Relaxed structures from a DFT study of a free-standing 1.23 nm thick (111) film of CoSi2 (Fm-3m); 12 atomic layers, both faces Si-terminated and cut 0.77 Å above the next Co layer

They can include metastable forms, forms that only their symmetry keeps from distorting, and reference structures, such as a clean host or a free molecule. Many lattices were held, and may come from another functional.

A film (4 Co and 8 Si atoms), relaxed in PBEsol:
12
Lattice="3.757 0 0 1.8785 3.2536 0 0 0 25.7" pbc="T T F"
Si 3.757 2.169 7.65
Co 1.878 1.085 8.29
Si 0 0 9.033
Si 1.878 1.085 10.579
Co 0 0 11.335
Si 3.757 2.169 12.054
Si 0 0 13.646
Co 3.757 2.169 14.365
Si 1.878 1.085 15.121
Si 3.757 2.169 16.667
Co 1.878 1.085 17.41
Si 0 0 18.05

A film (4 Co and 8 Si atoms), relaxed in r2SCAN:
12
Lattice="3.757 0 0 1.8785 3.2536 0 0 0 25.7" pbc="T T F"
Si 3.757 2.169 7.627
Co 1.878 1.085 8.278
Si 0 0 9.029
Si 1.878 1.085 10.562
Co 0 0 11.334
Si 3.757 2.169 12.064
Si 0 0 13.636
Co 3.757 2.169 14.366
Si 1.878 1.085 15.138
Si 3.757 2.169 16.671
Co 1.878 1.085 17.422
Si 0 0 18.073
